Relaxed crystal structures

Cs2OsWO8 (I-42m), relaxed in r2SCAN:
{"group": "I-42m", "cell": {"a": 6.624, "c": 11.501}, "sites": [["W", "2a", 0, 0, 0], ["Cs", "4d", 0, 0.5, 0.25], ["Os", "2b", 0, 0, 0.5], ["O", "8i", 0.1537, 0.1537, 0.0921], ["O", "8i", 0.1464, 0.1464, 0.4129]]}

Cs2IrReO8 (I-42m), relaxed in r2SCAN:
{"group": "I-42m", "cell": {"a": 6.891, "c": 11.129}, "sites": [["Re", "2a", 0, 0, 0], ["Cs", "4d", 0, 0.5, 0.25], ["Ir", "2b", 0, 0, 0.5], ["O", "8i", 0.1435, 0.1435, 0.0917], ["O", "8i", 0.1441, 0.1441, 0.4043]]}

Cs2IrReO8 (I-42m), no spin, relaxed in r2SCAN:
{"group": "I-42m", "cell": {"a": 7.367, "c": 9.785}, "sites": [["Re", "2a", 0, 0, 0], ["Cs", "4d", 0, 0.5, 0.25], ["Ir", "2b", 0, 0, 0.5], ["O", "8i", 0.134, 0.134, 0.1043], ["O", "8i", 0.1557, 0.1557, 0.4321]]}

Cs2OsWO8 (I-42m), relaxed in r2SCAN:
{"group": "I-42m", "cell": {"a": 7.793, "c": 8.585}, "sites": [["W", "2a", 0, 0, 0], ["Cs", "4d", 0, 0.5, 0.25], ["Os", "2b", 0, 0, 0.5], ["O", "8i", 0.132, 0.132, 0.1204], ["O", "8i", 0.127, 0.127, 0.6121]]}

Cs2NaTa(O2)4 (I-42m), relaxed in r2SCAN:
{"group": "I-42m", "cell": {"a": 7.462, "c": 7.315}, "sites": [["Na", "2a", 0, 0, 0], ["Cs", "4d", 0, 0.5, 0.25], ["Ta", "2b", 0, 0, 0.5], ["O", "8i", 0.1234, 0.1234, 0.293], ["O", "8i", 0.1945, 0.1945, 0.4696]]}

CsRb2Ta(O2)4 (I-42m), relaxed in r2SCAN:
{"group": "I-42m", "cell": {"a": 7.19, "c": 8.207}, "sites": [["Cs", "2a", 0, 0, 0], ["Rb", "4d", 0, 0.5, 0.25], ["Ta", "2b", 0, 0, 0.5], ["O", "8i", 0.1355, 0.1355, 0.322], ["O", "8i", 0.2013, 0.2013, 0.4848]]}
